Relaxed structures from a DFT study of these cases:
- MoCl5 adsorbed on a full inhibitor layer of butanethiol (bound by BuSH + OH* → C4H9S* + H2O; 4.1 per nm²) on amorphous WO3 with 4.1 OH per nm² (a model of tungsten's native oxide)
- the reaction MoCl5 → MoCl4* + Cl* at a full inhibitor layer of butanethiol (bound by BuSH + OH* → C4H9S* + H2O; 4.1 per nm²) on amorphous WO3 with 4.1 OH per nm² (a model of tungsten's native oxide)
- the reaction [C4H9S]* + MoCl5 → Cl* + [C4H9S]MoCl4 at a full inhibitor layer of butanethiol (bound by BuSH + OH* → C4H9S* + H2O; 4.1 per nm²) on amorphous WO3 with 4.1 OH per nm² (a model of tungsten's native oxide)
- MoCl5 adsorbed on a full inhibitor layer of butanethiol (bound by BuSH + OH* → C4H9S* + H2O; 4.1 per nm²), less one molecule per cell, on amorphous WO3 with 4.1 OH per nm² (a model of tungsten's native oxide)
- the reaction [C4H9S]* + MoCl5 → Cl* + [C4H9S]MoCl4 at a full inhibitor layer of butanethiol (bound by BuSH + OH* → C4H9S* + H2O; 4.1 per nm²), less one molecule per cell, on amorphous WO3 with 4.1 OH per nm² (a model of tungsten's native oxide)
- the reaction MoCl5 → MoCl4* + Cl* at a full inhibitor layer of butanethiol (bound by BuSH + OH* → C4H9S* + H2O; 4.1 per nm²), less one molecule per cell, on amorphous WO3 with 4.1 OH per nm² (a model of tungsten's native oxide)
- the reaction O-H* + MoCl5 → O-MoCl4* + HCl at a full inhibitor layer of butanethiol (bound by BuSH + OH* → C4H9S* + H2O; 4.1 per nm²), less one molecule per cell, on amorphous WO3 with 4.1 OH per nm² (a model of tungsten's native oxide)

They can include metastable forms and reference structures, such as a clean host or a free molecule. Learned potentials proposed many of the starting structures, and made any amorphous part.

A slab (C20H46O70S5W24), relaxed in r2SCAN+rVV10 with the first 41 atoms held:
165
Lattice="13 0 0 -6.5 11.2583 0 0 0 30" pbc="T T F"
O 9.265 6.312 6
O 4.03 7.802 6.834
O 5.083 1.396 6.901
O 6.802 7.093 6.995
W 8.525 6.497 7.505
O 9.619 2.319 7.848
W 5.19 7.299 7.954
O -4.59 11.031 8.09
O 8.461 4.839 8.161
O -3.351 7.589 8.39
W 5.209 1.922 8.495
O -0.436 8.037 8.541
O 4.078 3.421 8.591
O 6.772 2.964 8.651
O 0 2.267 8.779
O 4.562 5.848 8.786
O 1.914 5.646 9.039
W 8.707 3.062 9.056
O 5.324 8.605 9.173
O 6.236 0.538 9.312
O -2.498 9.727 9.434
O 3.776 1.086 9.534
O 7.17 6.813 9.628
W -1.751 8.041 9.59
W 3.143 4.679 9.686
W -3.952 10.958 9.659
O -5.116 9.355 10.006
O -2.032 6.262 10.066
O 8.383 1.628 10.191
O 9.856 3.882 10.182
O 2.038 3.284 10.321
W 0.402 2.379 10.408
O 1.269 0.734 10.642
W 6.707 8.163 10.662
O -0.513 4.042 10.75
W 7.045 0.512 11.014
O 11.819 1.503 11.228
O 2.555 7.682 11.188
O 1.342 10.29 11.179
O 3.686 5.254 11.291
O -0.996 8.367 11.286
O 5.704 9.813 11.333
W -1.924 4.95 11.45
O 5.255 7.298 11.632
O 5.388 0.159 11.765
O -3.483 10.391 11.778
O 9.24 5.701 11.962
O 7.726 7.876 12.205
W 5.05 11.228 12.157
W 3.571 7.027 12.374
O 7.231 1.714 12.53
O -1.01 6.104 12.465
O 3.214 1.688 12.567
O 3.384 10.974 12.614
O 0.623 2.517 12.766
O 10.639 3.717 12.787
W 3.878 0.173 12.936
O -2.738 7.763 13.234
W -0.763 8.206 13.19
W 8.783 6.763 13.324
O 1.015 8.764 13.254
O 2.24 6.116 13.523
O 3.614 8.459 13.562
O 12.425 0.083 13.662
O -1.353 9.726 13.77
O 4.527 5.72 13.944
O 7.208 5.884 13.942
O 5.244 1.059 14.198
O 7.918 0.045 14.298
O 2.486 3.623 14.317
W 2.323 9.773 14.286
W 6.834 1.861 14.405
O 8.729 2.868 14.52
W 0.744 2.977 14.454
O 9.708 5.468 14.499
O -3.716 10.892 14.504
O -0.666 4.053 14.597
W 10.263 3.714 14.706
O 6.25 3.473 14.788
O -4.577 8.062 14.957
W 2.93 5.327 15.096
S -0.552 7.058 15.223
O 3.898 10.535 15.241
O 10.972 1.956 15.259
W 5.975 5.664 15.321
O 0.518 1.508 15.475
W -4.622 9.731 15.578
W 11.773 0.351 15.745
O 1.758 9.072 15.761
O 6.655 10.186 15.829
O 5.819 7.254 15.884
O 4.369 4.788 16.107
O 2.693 6.823 16.09
H 2.169 7.683 16.054
H -0.73 9.268 16.205
H -2.154 8.249 16.519
C -1.064 8.275 16.502
S 7.253 1.077 16.613
H 2.9 2.408 16.719
S 1.336 4.276 16.775
S -2.574 4.493 16.948
S 7.288 5.017 17.125
O -3.882 9.728 17.118
O 11.628 0.382 17.439
H 5.829 2.867 17.447
C 2.455 3.013 17.514
H 8.735 6.865 17.472
H -1.133 2.75 17.69
H 7.052 7.318 17.795
H 0.566 7.723 17.807
C 6.221 1.934 17.852
H 10.173 2.328 17.95
C -0.512 7.9 17.866
H 0.886 1.623 17.998
C 10.909 3.127 18.041
H 3.262 3.567 17.999
C 7.812 6.558 17.969
H 5.375 1.272 18.057
H -0.97 6.964 18.206
H 3.112 0.535 18.424
C 1.696 2.152 18.507
H -0.24 9.919 18.534
H 7.919 2.782 18.844
H -1.851 9.292 18.826
C -0.789 9.028 18.86
C 7.051 2.167 19.106
C 2.608 1.135 19.187
H 1.228 2.794 19.263
C 8.056 6.313 19.444
H 7.443 1.208 19.467
C -1.959 3.586 19.483
H -1.133 4.303 19.564
H 8.667 5.413 19.564
H -3.286 7.666 19.557
H -5.436 10.928 19.571
H 3.389 1.665 19.742
H 5.857 3.797 19.833
H 10.136 4.114 19.8
H 7.106 6.117 19.952
H -4.822 8.402 19.952
C 1.839 0.211 20.121
H -0.876 1.814 20.051
C -4.228 7.494 20.09
C 6.265 2.854 20.216
H 0.68 8.414 20.333
C -0.384 8.655 20.28
H 10.406 1.73 20.353
C 11.273 2.398 20.412
H 5.406 2.235 20.495
H -0.94 7.78 20.628
H -4 10.733 20.582
H 1.35 0.774 20.921
H -0.579 9.472 20.978
H 7.98 3.753 21.191
C 7.127 3.118 21.443
C -3.952 7.262 21.568
H -3.331 6.375 21.715
H 7.522 2.184 21.851
C -1.498 2.831 21.853
H -0.617 3.473 21.934
H -3.43 8.11 22.015
H 8.119 7.111 22.123
H 10.647 3.395 22.234
H 6.564 3.616 22.233
H 11.653 1.972 22.509

A slab (C16ClH37O70S4W24), relaxed in r2SCAN+rVV10 with the first 41 atoms held:
152
Lattice="13 0 0 -6.5 11.2583 0 0 0 30" pbc="T T F"
O 9.265 6.312 6
O 4.03 7.802 6.834
O 5.083 1.396 6.901
O 6.802 7.093 6.995
W 8.525 6.497 7.505
O 9.619 2.319 7.848
W 5.19 7.299 7.954
O -4.59 11.031 8.09
O 8.461 4.839 8.161
O -3.351 7.589 8.39
W 5.209 1.922 8.495
O -0.436 8.037 8.541
O 4.078 3.421 8.591
O 6.772 2.964 8.651
O 0 2.267 8.779
O 4.562 5.848 8.786
O 1.914 5.646 9.039
W 8.707 3.062 9.056
O 5.324 8.605 9.173
O 6.236 0.538 9.312
O -2.498 9.727 9.434
O 3.776 1.086 9.534
O 7.17 6.813 9.628
W -1.751 8.041 9.59
W 3.143 4.679 9.686
W -3.952 10.958 9.659
O -5.116 9.355 10.006
O -2.032 6.262 10.066
O 8.383 1.628 10.191
O 9.856 3.882 10.182
O 2.038 3.284 10.321
W 0.402 2.379 10.408
O 1.269 0.734 10.642
W 6.707 8.163 10.662
O -0.513 4.042 10.75
W 7.045 0.512 11.014
O 11.819 1.503 11.228
O 2.555 7.682 11.188
O 1.342 10.29 11.179
O 3.686 5.254 11.291
O -0.996 8.367 11.286
O 5.69 9.811 11.318
W -1.925 4.948 11.46
O 5.257 7.295 11.633
O 5.385 0.182 11.77
O -3.485 10.407 11.782
O 9.239 5.706 11.967
O 7.722 7.884 12.212
W 5.06 11.227 12.159
W 3.573 7.042 12.379
O 7.26 1.704 12.524
O -1.006 6.103 12.47
O 3.213 1.703 12.597
O 3.395 10.991 12.634
O 0.603 2.506 12.768
O 10.635 3.721 12.795
W 3.878 0.181 12.942
O -2.73 7.775 13.214
W -0.746 8.225 13.189
W 8.794 6.781 13.322
O 1.022 8.795 13.274
O 2.241 6.143 13.549
O 3.618 8.478 13.55
O 12.469 0.061 13.645
O -1.351 9.743 13.76
O 4.511 5.764 13.976
O 7.231 5.903 13.971
O 5.26 1.064 14.208
O 7.944 0.072 14.344
W 2.345 9.805 14.31
W 6.83 1.896 14.38
W 0.733 2.987 14.433
O 2.445 3.661 14.363
O 9.727 5.469 14.501
O -3.691 10.902 14.514
O 8.724 2.85 14.572
O 6.221 3.527 14.633
O -0.674 4.06 14.624
W 10.252 3.719 14.735
O -4.534 8.067 14.973
W 2.941 5.367 15.12
O 10.996 1.924 15.186
S -0.584 7.08 15.222
O 3.938 10.52 15.245
W 5.994 5.643 15.335
O 0.545 1.532 15.474
W -4.584 9.737 15.595
W 11.815 0.354 15.728
O 1.789 9.083 15.782
O 6.693 10.189 15.833
O 5.848 7.23 15.913
O 4.372 4.766 16.095
O 2.772 6.862 16.123
H 2.244 7.725 16.084
H -0.622 9.311 16.178
C -1.004 8.342 16.493
H -2.092 8.377 16.533
S 7.05 1.303 16.674
Cl 1.32 4.438 16.744
H 5.063 2.69 16.834
H 4.706 0.96 16.93
S 10.338 4.352 17.008
O -3.838 9.753 17.131
S 7.228 4.941 17.175
C 5.381 1.748 17.284
H 8.525 6.94 17.332
O 11.663 0.412 17.418
H 9.772 2.055 17.409
H 0.612 7.687 17.768
C -0.444 7.957 17.852
C 10.251 2.825 18.009
C 7.75 6.52 17.976
H 6.886 7.184 17.955
H 11.279 2.526 18.203
H -0.968 7.074 18.236
H -0.014 9.978 18.406
C 5.363 1.848 18.798
H 3.574 3.038 18.837
C -0.589 9.138 18.811
H -1.636 9.463 18.835
H 3.288 1.314 18.982
H 6.035 2.654 19.113
H 8.488 3.372 19.116
H 5.746 0.922 19.241
H 8.88 0.927 19.344
C 3.951 2.124 19.307
C 9.49 2.984 19.313
H -3.537 8.111 19.335
H 9.133 5.646 19.363
C 8.276 6.322 19.381
C 9.376 1.634 20.018
H 9.995 3.703 19.968
H 7.51 5.852 20.009
C -4.289 7.655 19.986
H 7.864 8.349 19.998
H 10.377 1.23 20.201
H 0.943 8.51 20.209
C -0.107 8.809 20.216
H -0.684 7.987 20.648
C 3.904 2.258 20.822
H -0.206 9.669 20.881
H 7.586 2.104 21.149
H 2.89 2.453 21.174
H 4.539 3.08 21.162
H 4.257 1.344 21.308
C 8.6 1.735 21.324
H -2.877 6.804 21.394
C -3.73 7.487 21.392
H 8.521 0.764 21.816
H -3.395 8.44 21.804
H 9.087 2.423 22.02
H 8.517 7.075 22.069
